Relaxed point defects in CuAlTeSe (Cc)

Each is one defect in a periodic cell, named by the atoms that it adds and removes. Nearby atoms may have rearranged, and its site needn't be the most stable one. Unless it was free, the lattice is the bulk crystal's, which may come from another functional.

One Se vacancy (Al12Cu12Se11Te12, charge +2), loosely relaxed in r2SCAN:
47
Lattice="-4.0396 -8.2251 5.7594 4.0396 -8.2251 -5.7594 8.3017 -4.1125 5.7738" pbc="T T T"
Te 4.062 -9.184 -4.188
Al 6.347 -9.196 -2.873
Se 2.342 -11.431 -1.431
Te 6.269 -11.372 -1.446
Te 2.165 -7.346 -1.371
Se 6.273 -7.31 -1.372
Se 2.07 -3.065 -1.342
Al 8.452 -11.455 -0.008
Cu 4.239 -11.122 0.053
Al 4.366 -7.288 0.099
Al 0.117 -3.106 0.107
Te 8.37 -9.197 1.346
Se 8.34 -13.372 1.444
Te 4.182 -13.316 1.37
Se 0.128 -5.133 1.421
Te 0.068 -9.232 1.48
Se 4.298 -9.234 1.502
Te 4.189 -5.105 1.456
Cu 6.203 -17.563 2.821
Al 6.339 -13.222 2.813
Al -1.837 -5.104 2.804
Cu 6.321 -9.31 2.899
Al 2.316 -9.15 2.869
Cu 2.062 -5.272 2.88
Al 6.401 -5.028 2.858
Cu 10.161 -13.61 3.016
Cu 2.682 -13.526 3.327
Al 9.797 -9.234 3.435
Te 6.313 -15.416 4.261
Te 2.142 -11.318 4.333
Se 6.326 -11.303 4.296
Te -1.867 -7.239 4.298
Se 2.229 -7.212 4.313
Te 6.313 -7.185 4.332
Al 8.625 -14.665 5.086
Cu 8.294 -19.996 5.389
Cu 4.211 -15.207 5.729
Al 4.371 -11.375 5.739
Cu 4.181 -7.081 5.732
Cu 0.044 -11.216 5.794
Cu 8.283 -11.195 5.752
Al 0.3 -7.316 5.754
Se 4.31 -13.318 7.188
Se 0.188 -9.246 7.192
Te 4.285 -9.201 7.178
Cu 6.198 -13.502 8.671
Se 2.271 -11.283 10.026

One Se vacancy (Al12Cu12Se11Te12, charge -2), loosely relaxed in r2SCAN:
47
Lattice="-4.0396 -8.2251 5.7594 4.0396 -8.2251 -5.7594 8.3017 -4.1125 5.7738" pbc="T T T"
Te 4.186 -8.943 -4.356
Cu 2.066 -9.225 -2.924
Al 6.333 -9.106 -2.83
Al 2.564 -5.058 -2.693
Se 2.237 -11.268 -1.599
Te 6.282 -11.326 -1.417
Te 2.077 -7.275 -1.251
Al 0.393 -11.966 -0.08
Cu 4.112 -11.291 -0.006
Al 8.483 -11.344 0.049
Cu 0.311 -14.478 0.071
Al 4.338 -7.379 0.051
Cu -0.071 -7.252 0.126
Al 0.179 -3.028 0.09
Se 8.353 -13.343 1.441
Te 0.097 -9.529 1.393
Se 0.157 -5.107 1.399
Te 4.144 -13.394 1.502
Se 4.262 -9.318 1.503
Te 4.252 -5.135 1.468
Te 8.508 -9.253 1.596
Cu 0.614 -13.073 2.061
Al -1.76 -5.028 2.83
Cu 6.213 -17.573 2.898
Al 6.385 -13.319 2.885
Cu -2 -9.398 2.873
Cu 6.279 -9.366 2.907
Al 2.236 -9.237 2.869
Cu 2.108 -5.234 2.885
Al 6.432 -4.992 2.931
Te 2.128 -11.463 4.216
Se 6.327 -11.361 4.348
Te -1.85 -7.22 4.252
Se 2.221 -7.244 4.288
Se 6.427 -19.499 4.398
Te 6.373 -15.476 4.368
Se 2.233 -15.443 4.398
Se -1.957 -11.257 4.445
Te 6.322 -7.195 4.357
Al 4.315 -11.457 5.7
Cu 4.213 -15.43 5.809
Cu 0.078 -11.205 5.768
Al 0.299 -7.29 5.768
Cu 4.173 -7.097 5.765
Se 4.309 -13.366 7.209
Te 4.298 -9.267 7.172
Se 0.206 -9.246 7.218

One Se vacancy (Al12Cu12Se11Te12, charge +1, atomic moments summing to 0.5 μB), loosely relaxed in r2SCAN:
47
Lattice="-4.0396 -8.2251 5.7594 4.0396 -8.2251 -5.7594 8.3017 -4.1125 5.7738" pbc="T T T"
Te 4.053 -9.182 -4.186
Al 6.346 -9.18 -2.87
Te 6.277 -11.372 -1.455
Se 2.343 -11.455 -1.398
Te 2.237 -7.349 -1.44
Se 6.307 -7.304 -1.36
Se 2.054 -3.082 -1.392
Cu 0.065 -6.949 -0.077
Al 8.453 -11.44 -0.007
Cu 4.255 -11.109 0.062
Al 4.356 -7.345 0.083
Al 0.159 -3.092 0.073
Te 8.555 -9.214 1.296
Se 8.334 -13.391 1.423
Te 4.166 -13.329 1.361
Te 4.179 -5.128 1.423
Te 0.081 -9.15 1.486
Se 0.139 -5.089 1.484
Se 4.387 -9.25 1.552
Cu 6.22 -17.554 2.823
Al 6.327 -13.255 2.79
Al 2.345 -9.161 2.836
Al -1.835 -5.101 2.832
Al 6.377 -5.041 2.822
Cu 6.57 -9.311 2.929
Cu 2.089 -5.278 2.902
Cu 10.152 -13.621 3.033
Cu 2.629 -13.526 3.301
Al 9.101 -9.271 3.855
Te 6.39 -15.399 4.269
Se 6.312 -11.355 4.287
Te 2.113 -11.313 4.326
Te -1.885 -7.259 4.291
Se 2.217 -7.239 4.311
Te 6.302 -7.166 4.327
Al 8.7 -14.457 5.005
Cu 8.272 -19.968 5.398
Cu 4.256 -15.24 5.732
Al 4.353 -11.404 5.717
Al 0.282 -7.337 5.748
Cu 4.166 -7.112 5.724
Cu -0.024 -11.229 5.765
Se 4.304 -13.333 7.172
Se 0.194 -9.259 7.199
Te 4.295 -9.224 7.166
Cu 6.209 -13.516 8.651
Se 2.26 -11.305 9.993

One Se vacancy (Al12Cu12Se11Te12, charge -1, atomic moments summing to 0.6 μB), loosely relaxed in r2SCAN:
47
Lattice="-4.0396 -8.2251 5.7594 4.0396 -8.2251 -5.7594 8.3017 -4.1125 5.7738" pbc="T T T"
Te 4.182 -9.029 -4.352
Cu 2.065 -9.294 -2.908
Al 6.331 -9.126 -2.825
Al 2.578 -5.091 -2.837
Se 2.195 -11.308 -1.54
Te 6.268 -11.335 -1.402
Te 2.137 -7.256 -1.335
Al 0.361 -11.869 0.029
Al 8.474 -11.37 0.044
Cu 4.104 -11.303 0.01
Al 0.214 -3.089 0.026
Al 4.361 -7.355 0.052
Cu 0.22 -14.485 0.286
Se 8.351 -13.363 1.445
Te 0.093 -9.428 1.375
Se 0.149 -5.12 1.404
Te 4.123 -13.406 1.519
Se 4.264 -9.309 1.485
Te 4.248 -5.127 1.482
Te 8.514 -9.244 1.554
Cu 0.881 -13.051 2.187
Al -1.801 -5.04 2.818
Cu 6.205 -17.597 2.9
Al 6.391 -13.332 2.892
Cu 6.28 -9.353 2.895
Cu -2 -9.343 2.89
Al 2.243 -9.198 2.855
Cu 2.099 -5.238 2.888
Al 6.444 -4.983 2.936
Te 2.092 -11.446 4.191
Se 6.324 -11.357 4.319
Te -1.948 -7.176 4.337
Se 2.196 -7.236 4.301
Te 6.329 -7.199 4.345
Se 6.437 -19.495 4.431
Te 6.384 -15.503 4.378
Se 2.226 -15.416 4.356
Se -1.905 -11.295 4.355
Al 4.321 -11.48 5.681
Cu 4.207 -15.399 5.774
Cu 8.269 -11.299 5.816
Cu 0.064 -11.214 5.776
Al 0.266 -7.302 5.776
Cu 4.173 -7.102 5.753
Te 4.267 -9.281 7.143
Se 4.315 -13.368 7.201
Se 0.198 -9.26 7.22

One Se vacancy (Al12Cu12Se11Te12, charge -3, atomic moments summing to 0.5 μB), loosely relaxed in r2SCAN:
47
Lattice="-4.0396 -8.2251 5.7594 4.0396 -8.2251 -5.7594 8.3017 -4.1125 5.7738" pbc="T T T"
Te 4.23 -9.138 -4.393
Al 2.774 -5.293 -3.078
Cu 2.09 -9.254 -2.981
Al 6.33 -9.182 -2.84
Se 2.25 -11.243 -1.618
Te 6.273 -11.383 -1.411
Te 2.101 -7.28 -1.352
Se 6.278 -7.286 -1.37
Al 8.471 -11.357 0.044
Cu 4.092 -11.3 -0.005
Al 4.318 -7.405 0.011
Al 0.277 -3.153 0.002
Al 0.503 -11.787 0.069
Cu -0.073 -14.151 0.404
Se 8.341 -13.347 1.436
Te 0.036 -9.328 1.431
Se 0.154 -5.163 1.404
Te 4.241 -5.17 1.446
Te 4.1 -13.395 1.513
Se 4.224 -9.323 1.493
Te 8.48 -9.264 1.568
Cu 1.017 -12.898 2.155
Cu 6.236 -17.562 2.942
Al 6.358 -13.329 2.881
Cu 6.256 -9.353 2.88
Al 2.2 -9.212 2.868
Cu 2.108 -5.284 2.88
Al -1.766 -5.03 2.858
Al 6.413 -4.992 2.944
Cu -2.026 -9.317 2.999
Te 2.105 -11.466 4.202
Se -1.901 -11.402 4.288
Se 6.29 -11.349 4.314
Se 2.194 -7.254 4.333
Se 6.435 -19.5 4.443
Te 6.43 -15.444 4.39
Te 6.335 -7.213 4.356
Te -2.007 -7.135 4.415
Al 4.304 -11.455 5.718
Cu 0.025 -11.218 5.742
Cu 4.245 -15.423 5.787
Cu 8.236 -11.3 5.805
Al 0.231 -7.302 5.782
Cu 4.186 -7.102 5.767
Se 4.303 -13.369 7.227
Se 0.223 -9.273 7.228
Te 4.311 -9.259 7.189

One Te vacancy (Al12Cu12Se12Te11, charge +2), relaxed in r2SCAN:
47
Lattice="-4.0396 -8.2251 5.7594 4.0396 -8.2251 -5.7594 8.3017 -4.1125 5.7738" pbc="T T T"
Te 4.11 -9.183 -4.281
Al 6.343 -9.201 -2.88
Se 2.204 -11.405 -1.481
Te 6.271 -11.385 -1.47
Se 2.201 -3.182 -1.226
Al 0.231 -11.424 -0.125
Cu 4.167 -11.341 -0.06
Cu 0.039 -15.315 -0.023
Al 8.447 -11.392 -0.022
Al 0.142 -3.165 0.052
Al 5.391 -7.446 0.653
Se 4.139 -9.35 1.335
Te 4.16 -13.404 1.419
Se 0.069 -13.298 1.388
Te 0.155 -9.261 1.375
Se 0.173 -5.164 1.432
Se 8.285 -13.294 1.47
Te 8.274 -9.221 1.501
Te 4.282 -5.216 1.455
Cu 10.239 -13.958 2.571
Cu 2.03 -13.351 2.811
Cu -1.961 -9.642 2.84
Cu 6.039 -9.176 2.802
Cu 6.195 -17.508 2.914
Al 6.321 -13.24 2.889
Al 2.316 -9.134 2.928
Cu 2.138 -5.32 2.875
Al -1.795 -5.154 2.859
Al 6.414 -4.947 2.953
Se 2.126 -15.392 4.171
Se 6.266 -11.222 4.24
Te 2.21 -11.335 4.327
Te -1.91 -7.378 4.264
Se 6.367 -19.455 4.364
Te 6.233 -15.393 4.372
Se 2.242 -7.213 4.361
Te 6.281 -7.161 4.366
Cu 3.946 -15.332 5.786
Al 4.388 -11.381 5.775
Cu 0.203 -11.253 5.845
Al 0.265 -7.37 5.755
Cu 4.177 -7.067 5.842
Cu 7.79 -11.218 6.026
Se 4.309 -13.362 7.225
Se 0.218 -9.287 7.223
Te 4.29 -9.221 7.244
Al 6.438 -16.35 8.105

One Te vacancy (Al12Cu12Se12Te11, charge -2), loosely relaxed in r2SCAN:
47
Lattice="-4.0396 -8.2251 5.7594 4.0396 -8.2251 -5.7594 8.3017 -4.1125 5.7738" pbc="T T T"
Te 4.045 -9.192 -4.239
Al 6.3 -9.028 -2.879
Al 2.499 -5.322 -2.474
Cu 3.205 -9.304 -1.746
Se 2.077 -11.407 -1.481
Te 6.249 -11.265 -1.473
Al 3.777 -7.227 -0.886
Al 0.174 -11.452 -0.018
Cu 4.098 -11.054 -0.031
Al 0.186 -3.074 -0.044
Al 8.395 -11.397 0.054
Te 4.115 -5.238 1.227
Se 0.126 -13.369 1.395
Te 4.255 -13.278 1.361
Te 0.192 -9.257 1.413
Se 0.122 -5.082 1.402
Se 8.383 -13.346 1.464
Se 4.313 -9.159 1.461
Te 8.5 -9.319 1.623
Cu 2.131 -13.443 2.786
Al 6.426 -13.311 2.831
Cu 2.143 -5.188 2.839
Al -1.849 -5.082 2.823
Al 6.245 -5.098 2.767
Cu 6.185 -17.599 2.881
Cu 6.229 -9.391 2.869
Al 2.446 -9.176 2.857
Te 6.267 -15.466 4.337
Se 2.239 -15.335 4.299
Se 6.295 -11.37 4.314
Se -1.924 -11.273 4.292
Te 2.145 -11.335 4.313
Te -1.941 -7.247 4.296
Se 2.209 -7.186 4.279
Te 6.29 -7.234 4.3
Cu 8.24 -19.45 5.731
Al 4.328 -11.459 5.735
Al 0.277 -7.272 5.73
Cu 0.001 -11.197 5.784
Cu 4.161 -7.041 5.751
Cu 4.153 -15.429 5.856
Cu 7.888 -11.222 6.051
Se 4.266 -13.377 7.207
Se 0.182 -9.204 7.181
Te 4.259 -9.249 7.159
Cu 6.294 -13.46 8.579
Se 2.224 -11.379 10.026

One Te vacancy (Al12Cu12Se12Te11, charge +1, atomic moments summing to 0.5 μB), relaxed in r2SCAN:
47
Lattice="-4.0396 -8.2251 5.7594 4.0396 -8.2251 -5.7594 8.3017 -4.1125 5.7738" pbc="T T T"
Te 4.106 -9.175 -4.282
Al 6.34 -9.178 -2.871
Se 2.169 -11.398 -1.456
Te 6.258 -11.393 -1.497
Se 2.206 -3.2 -1.239
Cu 4.16 -11.334 -0.063
Cu 0.038 -15.306 -0.022
Al 0.207 -11.443 -0.049
Al 8.417 -11.412 -0.03
Al 0.188 -3.153 0.041
Al 5.524 -7.475 0.76
Se 4.14 -9.352 1.336
Te 4.163 -13.39 1.431
Se 0.063 -13.335 1.426
Te 0.189 -9.211 1.366
Se 0.149 -5.152 1.435
Te 4.275 -5.237 1.419
Se 8.279 -13.325 1.46
Te 8.277 -9.304 1.511
Cu 10.241 -13.976 2.566
Cu 2.03 -13.382 2.833
Cu -1.943 -9.603 2.828
Cu 6.049 -9.189 2.806
Cu 2.141 -5.326 2.848
Cu 6.194 -17.521 2.921
Al 6.326 -13.261 2.891
Al 2.325 -9.127 2.911
Al -1.806 -5.139 2.877
Al 6.389 -4.951 2.923
Se 2.123 -15.404 4.203
Se 6.249 -11.239 4.245
Te 2.183 -11.325 4.319
Te -1.905 -7.353 4.276
Se 6.353 -19.478 4.365
Te 6.238 -15.406 4.375
Se 2.243 -7.209 4.357
Te 6.307 -7.162 4.358
Cu 3.977 -15.363 5.82
Al 4.356 -11.39 5.764
Cu 0.167 -11.236 5.848
Al 0.266 -7.352 5.76
Cu 4.196 -7.093 5.82
Cu 7.795 -11.194 6.004
Se 4.303 -13.343 7.222
Se 0.218 -9.271 7.23
Te 4.284 -9.233 7.242
Al 6.41 -16.172 7.953

One Te vacancy (Al12Cu12Se12Te11, charge -1, atomic moments summing to 0.5 μB), loosely relaxed in r2SCAN:
47
Lattice="-4.0396 -8.2251 5.7594 4.0396 -8.2251 -5.7594 8.3017 -4.1125 5.7738" pbc="T T T"
Te 4.092 -9.178 -4.234
Al 6.365 -9.063 -2.902
Al 2.441 -5.382 -2.495
Cu 3.251 -9.301 -1.791
Te 6.256 -11.283 -1.482
Se 2.058 -11.389 -1.443
Al 3.906 -7.225 -0.699
Cu 4.096 -11.07 -0.061
Al 0.144 -11.455 0.02
Al 8.404 -11.424 0.049
Al 0.164 -3.117 -0.012
Se 4.236 -9.096 1.338
Te 4.143 -5.201 1.25
Te 4.242 -13.281 1.365
Te 0.134 -9.236 1.408
Se 0.108 -5.104 1.423
Se 0.114 -13.382 1.456
Se 8.392 -13.355 1.47
Te 8.495 -9.331 1.614
Cu 2.135 -13.476 2.828
Al 6.427 -13.3 2.824
Cu 6.188 -9.324 2.778
Al 2.382 -9.138 2.821
Cu 2.139 -5.205 2.832
Al 6.287 -5.083 2.781
Cu 6.199 -17.6 2.884
Al -1.86 -5.082 2.851
Se 6.263 -11.317 4.25
Te 6.271 -15.461 4.332
Se 2.265 -15.388 4.32
Se -1.938 -11.34 4.315
Te 2.159 -11.314 4.276
Te -1.953 -7.256 4.312
Se 2.216 -7.181 4.273
Te 6.284 -7.227 4.297
Al 4.335 -11.438 5.726
Al 0.276 -7.267 5.72
Cu 8.231 -19.425 5.754
Cu 0.023 -11.193 5.75
Cu 4.16 -7.045 5.753
Cu 4.189 -15.421 5.865
Cu 7.829 -11.2 6.009
Se 4.279 -13.369 7.196
Se 0.22 -9.211 7.157
Te 4.266 -9.24 7.165
Cu 6.27 -13.499 8.623
Se 2.235 -11.371 10.036

One Al vacancy (Al11Cu12Se12Te12, charge -3), loosely relaxed in r2SCAN:
47
Lattice="-4.0396 -8.2251 5.7594 4.0396 -8.2251 -5.7594 8.3017 -4.1125 5.7738" pbc="T T T"
Te 4.114 -9.175 -4.314
Al 6.293 -9.12 -2.874
Cu 2.002 -9.248 -2.805
Se 2.156 -11.291 -1.474
Te 6.234 -11.338 -1.463
Te 2.144 -7.083 -1.513
Al 4.185 -7.35 -0.059
Cu 0.039 -15.226 -0.011
Al 0.26 -11.517 0.048
Cu 4.112 -11.201 -0.006
Cu 0.098 -7.152 -0.028
Al 0.311 -3.104 -0.029
Al 8.392 -11.292 0.067
Se 0.072 -13.343 1.443
Se 8.353 -13.342 1.431
Te 0.093 -9.263 1.439
Se 0.116 -5.114 1.401
Te 4.221 -5.133 1.42
Te 4.23 -13.339 1.461
Se 4.24 -9.259 1.473
Te 8.457 -9.251 1.541
Cu 2.019 -13.479 2.806
Cu 6.281 -9.375 2.824
Cu 2.082 -5.247 2.846
Cu 6.22 -17.569 2.921
Al 6.44 -13.276 2.902
Cu -2.031 -9.423 2.939
Al 2.27 -9.187 2.868
Al 6.379 -5.057 2.896
Al -1.779 -5.018 2.877
Se 2.193 -15.427 4.337
Se -1.908 -11.361 4.309
Te 2.174 -11.351 4.345
Se 6.339 -11.325 4.346
Te -1.892 -7.215 4.288
Se 2.218 -7.216 4.316
Te 6.34 -7.235 4.342
Te 6.33 -15.435 4.367
Cu 4.148 -15.44 5.807
Al 4.38 -11.437 5.767
Cu -0.031 -11.161 5.755
Al 0.268 -7.288 5.763
Cu 4.203 -7.089 5.755
Se 4.3 -13.376 7.213
Se 0.201 -9.215 7.231
Te 4.306 -9.236 7.212
Se 2.276 -11.332 10.093

One Al vacancy (Al11Cu12Se12Te12, charge -2, atomic moments summing to 0.7 μB), loosely relaxed in r2SCAN:
47
Lattice="-4.0396 -8.2251 5.7594 4.0396 -8.2251 -5.7594 8.3017 -4.1125 5.7738" pbc="T T T"
Te 4.121 -9.173 -4.324
Al 6.302 -9.128 -2.878
Cu 2.007 -9.263 -2.829
Se 2.164 -11.286 -1.476
Te 6.233 -11.333 -1.458
Te 2.078 -7.123 -1.478
Al 4.215 -7.301 -0.056
Cu 0.038 -15.214 0.002
Al 0.258 -11.529 0.032
Cu 4.113 -11.205 -0.003
Cu 0.034 -7.141 -0.002
Al 0.302 -3.111 -0.036
Al 8.396 -11.303 0.058
Se 8.351 -13.346 1.433
Te 0.102 -9.268 1.43
Se 4.24 -9.242 1.441
Se 0.121 -5.107 1.411
Te 4.221 -5.114 1.429
Se 0.073 -13.337 1.462
Te 4.225 -13.336 1.456
Te 8.481 -9.263 1.552
Cu 2.026 -13.483 2.813
Cu 6.285 -9.373 2.79
Cu 6.216 -17.575 2.926
Al 6.428 -13.282 2.897
Cu -2.018 -9.43 2.934
Al 2.288 -9.175 2.872
Cu 2.083 -5.245 2.859
Al 6.387 -5.055 2.904
Al -1.791 -5.021 2.867
Se 2.205 -15.426 4.338
Se -1.887 -11.375 4.314
Te 2.17 -11.349 4.334
Se 6.32 -11.317 4.331
Te -1.899 -7.218 4.292
Se 2.223 -7.212 4.316
Te 6.341 -7.241 4.334
Te 6.328 -15.443 4.369
Cu 4.151 -15.44 5.812
Al 4.368 -11.431 5.767
Cu -0.023 -11.158 5.763
Al 0.272 -7.289 5.762
Cu 4.206 -7.09 5.755
Se 4.307 -13.383 7.217
Se 0.207 -9.215 7.231
Te 4.296 -9.233 7.211
Se 2.284 -11.331 10.1

One interstitial Se atom (Al12Cu12Se13Te12, charge -2), loosely relaxed in r2SCAN:
49
Lattice="-4.0396 -8.2251 5.7594 4.0396 -8.2251 -5.7594 8.3017 -4.1125 5.7738" pbc="T T T"
Te 4.07 -9.272 -4.346
Al 6.217 -9.223 -2.907
Cu 2.048 -9.36 -2.787
Al 2.213 -4.982 -2.828
Se 2.21 -11.35 -1.383
Te 6.235 -11.353 -1.376
Te 2.164 -7.191 -1.406
Se 1.963 -3.087 -1.398
Se 10.217 -11.234 -1.195
Al 0.261 -11.421 0.01
Al 4.362 -7.201 0.027
Cu 4.128 -11.19 0.069
Cu 0.045 -7.022 0.069
Al 8.342 -11.382 0.176
Se 0.089 -13.365 1.434
Te 0.121 -9.223 1.437
Se 4.263 -9.18 1.438
Te 4.384 -4.976 1.384
Te 4.24 -13.356 1.474
Te 8.326 -9.197 1.513
Se 8.349 -13.305 1.556
Se 0.541 -5.223 1.633
Cu 2.062 -13.517 2.824
Al -1.622 -5.049 2.796
Al 6.411 -13.172 2.946
Al 2.321 -9.151 2.873
Cu 6.192 -9.072 2.912
Cu 2.475 -5.326 3.047
Cu 5.714 -17.57 3.105
Te 6.461 -6.711 3.908
Te 6.451 -15.428 4.237
Te 2.17 -11.373 4.216
Se 2.21 -15.483 4.256
Se 6.381 -11.154 4.3
Te -1.883 -7.228 4.308
Se 2.34 -7.31 4.452
Cu 4.252 -15.59 5.531
Cu 4.43 -6.68 5.491
Al 4.412 -11.585 5.626
Cu -0.028 -11.207 5.605
Cu 8.284 -19.455 5.766
Al 0.291 -7.31 5.769
Al 8.106 -7.478 5.882
Se 5.893 -8.259 6.585
Se 4.505 -13.633 6.865
Se 0.049 -9.275 7.15
Te 3.739 -10.276 7.676
Al 2.733 -12.687 8.304
Cu 6.242 -13.525 8.603

One interstitial Se atom (Al12Cu12Se13Te12, charge -1, atomic moments summing to 0.7 μB), loosely relaxed in r2SCAN:
49
Lattice="-4.0396 -8.2251 5.7594 4.0396 -8.2251 -5.7594 8.3017 -4.1125 5.7738" pbc="T T T"
Te 4.072 -9.29 -4.358
Al 6.229 -9.219 -2.917
Cu 2.056 -9.337 -2.797
Al 2.221 -4.995 -2.838
Te 6.234 -11.355 -1.395
Se 2.194 -11.327 -1.397
Te 2.169 -7.187 -1.398
Se 1.982 -3.093 -1.401
Se 10.258 -11.225 -1.199
Cu 0.02 -15.351 -0.001
Al 0.249 -11.419 0.015
Cu 4.126 -11.184 0.049
Al 4.371 -7.213 0.027
Cu 0.035 -7.047 0.048
Al 8.339 -11.384 0.148
Se 0.098 -13.37 1.431
Te 0.114 -9.227 1.445
Se 4.264 -9.192 1.435
Te 4.387 -4.984 1.407
Te 4.232 -13.343 1.461
Te 8.322 -9.206 1.511
Se 8.356 -13.296 1.554
Se 0.499 -5.24 1.622
Cu 2.065 -13.517 2.825
Al -1.643 -5.008 2.813
Al 6.399 -13.186 2.931
Al 2.322 -9.16 2.868
Cu 6.191 -9.125 2.918
Cu 2.445 -5.321 3.021
Cu 5.769 -17.573 3.082
Te 6.43 -6.765 3.927
Te 2.16 -11.377 4.227
Se 2.211 -15.481 4.252
Te 6.415 -15.419 4.267
Se 6.365 -11.187 4.307
Te -1.87 -7.209 4.312
Se 2.331 -7.301 4.432
Cu 4.398 -6.686 5.518
Cu 4.224 -15.557 5.571
Al 4.387 -11.608 5.625
Cu -0.024 -11.209 5.627
Al 0.296 -7.3 5.771
Al 8.187 -7.495 5.856
Se 5.858 -8.265 6.51
Se 4.472 -13.621 6.941
Se 0.075 -9.271 7.151
Te 3.825 -10.196 7.657
Al 2.718 -12.661 8.363
Cu 6.247 -13.501 8.629

One interstitial Te atom (Al12Cu12Se12Te13, charge -2), loosely relaxed in r2SCAN:
49
Lattice="-4.0396 -8.2251 5.7594 4.0396 -8.2251 -5.7594 8.3017 -4.1125 5.7738" pbc="T T T"
Te 4.169 -9.421 -4.281
Al 2.177 -5.227 -2.945
Al 6.247 -9.104 -2.765
Te 2.02 -7.537 -1.645
Se 2.178 -11.433 -1.384
Te 6.237 -11.327 -1.386
Te 2.849 -4.239 -0.688
Al 4.049 -6.834 -0.061
Al 0.207 -11.479 0.013
Al 8.438 -11.457 0.044
Al 0.285 -3.408 -0.041
Cu 0.057 -15.446 0.149
Cu 4.13 -11.099 0.085
Se 4.177 -9.026 1.346
Se 0.151 -13.414 1.436
Te 0.16 -9.25 1.358
Te 8.289 -9.211 1.394
Se 8.28 -13.431 1.454
Te 4.213 -13.285 1.49
Se 0.173 -5.282 1.562
Te 4.648 -5.181 1.915
Cu 10.285 -13.771 2.804
Cu 6.105 -9.254 2.811
Al 2.307 -9.08 2.833
Cu 2.081 -13.403 2.922
Al 6.398 -13.3 2.94
Cu 2.235 -5.237 2.908
Al -1.794 -5.14 2.941
Cu 6.196 -17.787 3.077
Al 6.912 -5.431 3.273
Se 9.046 -6.458 3.642
Se 6.403 -11.263 4.22
Te 2.246 -11.211 4.297
Te 6.326 -15.501 4.357
Se 2.1 -15.341 4.367
Te -1.903 -7.264 4.411
Se 2.149 -7.204 4.366
Se 6.423 -3.266 4.499
Te 6.071 -7.525 4.699
Al 4.462 -11.237 5.616
Cu 4.14 -15.252 5.707
Cu 8.341 -11.212 5.7
Al 0.267 -7.275 5.844
Cu 3.929 -7.229 5.949
Cu 0.648 -11.187 6.322
Se 4.304 -13.16 6.892
Te 4.24 -9.318 7.385
Se 0.203 -9.122 7.409
Cu 6.305 -13.064 8.292

One interstitial Te atom (Al12Cu12Se12Te13, charge -1, atomic moments summing to 0.6 μB), loosely relaxed in r2SCAN:
49
Lattice="-4.0396 -8.2251 5.7594 4.0396 -8.2251 -5.7594 8.3017 -4.1125 5.7738" pbc="T T T"
Te 4.13 -9.33 -4.27
Cu 2.005 -9.466 -2.848
Al 6.291 -9.197 -2.823
Al 2.207 -5.051 -2.804
Te 2.128 -7.343 -1.466
Se 2.155 -11.363 -1.378
Te 6.261 -11.392 -1.411
Te 2.731 -3.689 -0.653
Al 8.457 -11.483 0.038
Cu 4.133 -11.234 0.026
Al 4.302 -7.286 0.012
Cu 0.058 -7.069 0.01
Al 0.117 -3.288 -0.013
Cu -0.031 -15.374 0.122
Al 0.21 -11.45 0.052
Se 4.225 -9.251 1.433
Te 8.355 -9.258 1.426
Te 0.111 -9.228 1.414
Se 0.117 -13.383 1.488
Se 8.334 -13.413 1.501
Te 4.227 -13.345 1.498
Se 0.099 -5.203 1.551
Te 4.489 -5.272 1.694
Cu 2.082 -13.48 2.907
Al 6.419 -13.332 2.946
Cu 6.205 -9.349 2.854
Al 2.27 -9.108 2.855
Cu 2.165 -5.278 2.86
Cu 6.24 -17.793 3.046
Al -1.83 -5.089 2.962
Al 6.808 -5.414 3.108
Se 8.996 -6.513 3.574
Se 2.21 -15.448 4.331
Te 2.298 -11.27 4.26
Se 6.457 -11.317 4.264
Te 6.36 -15.537 4.356
Te -1.956 -7.219 4.428
Se 2.129 -7.215 4.35
Se 6.389 -3.307 4.408
Te 5.986 -7.477 4.591
Al 4.49 -11.236 5.609
Cu 4.206 -15.33 5.724
Al 0.245 -7.304 5.823
Cu 3.914 -7.164 5.945
Cu 0.796 -11.186 6.298
Se 4.254 -13.189 6.853
Te 4.254 -9.288 7.33
Se 0.252 -9.145 7.389
Cu 6.207 -13.002 8.311

One interstitial Al atom (Al13Cu12Se12Te12, charge +3), loosely relaxed in r2SCAN:
49
Lattice="-4.0396 -8.2251 5.7594 4.0396 -8.2251 -5.7594 8.3017 -4.1125 5.7738" pbc="T T T"
Te 4.229 -9.243 -4.378
Cu 2.141 -9.49 -2.872
Al 6.493 -8.985 -2.881
Al 2.197 -5.093 -2.875
Al 4.151 -11.339 -2.726
Te 2.137 -7.294 -1.461
Se 2.025 -11.472 -1.441
Te 6.406 -11.184 -1.374
Al 0.155 -3.211 -0.211
Cu 4.128 -11.222 -0.15
Al 4.308 -7.278 0.007
Al 8.661 -11.461 0.213
Al 0 -11.368 0.155
Te 4.255 -13.301 1.405
Se 4.214 -9.264 1.375
Te 4.165 -5.087 1.426
Se 0.125 -13.363 1.469
Se 8.41 -13.443 1.5
Te 0.069 -9.186 1.507
Te 8.316 -9.222 1.459
Se 0.014 -5.068 1.484
Cu 2.134 -13.403 2.835
Cu 6.151 -9.383 2.827
Al 6.377 -5.073 2.832
Cu 6.188 -17.586 2.907
Al 6.424 -13.249 2.904
Al 2.316 -9.122 2.881
Cu 2.028 -5.046 2.905
Te 6.278 -15.454 4.317
Se 2.213 -15.327 4.314
Se -1.863 -11.371 4.308
Te 2.173 -11.307 4.29
Se 6.299 -11.291 4.312
Te 6.231 -7.25 4.271
Se 2.211 -7.111 4.257
Te -1.941 -7.346 4.368
Cu 8.241 -19.222 5.642
Cu 8.282 -11.4 5.62
Cu 4.159 -15.329 5.742
Al 4.34 -11.466 5.731
Cu 0.088 -11.195 5.746
Al 0.319 -7.26 5.745
Cu 4.131 -7.083 5.724
Te 4.175 -9.254 7.123
Se 4.294 -13.392 7.19
Se 0.255 -9.228 7.154
Cu 6.212 -13.548 8.649
Al 6.218 -9.374 8.64
Se 2.279 -11.345 10.053
